Relaxed structures: Cu2Al3 with Pt on 2 of 8 Cu sites

The cell and atoms relaxed within their starting symmetry. The learned potential PET-MAD chose the sites of any additives.

The crystal (Al6Cu3Pt), relaxed in r2SCAN:
{"group": "Cm", "cell": {"a": 12.304, "b": 4.149, "c": 7.212, "beta": 125.62}, "sites": [["Al", "2a", 0.0011, 0.5, 0.5051], ["Al", "2a", 0.0032, 0, 0.9992], ["Al", "2a", 0.1763, 0.5, 0.0085], ["Al", "2a", 0.177, 0, 0.5117], ["Al", "2a", 0.3197, 0, 0.9849], ["Al", "2a", 0.3268, 0.5, 0.4941], ["Cu", "2a", 0.0779, 0, 0.7437], ["Cu", "2a", 0.4201, 0.5, 0.2559], ["Cu", "2a", 0.4217, 0, 0.7525], ["Pt", "2a", 0.0762, 0.5, 0.2443]]}
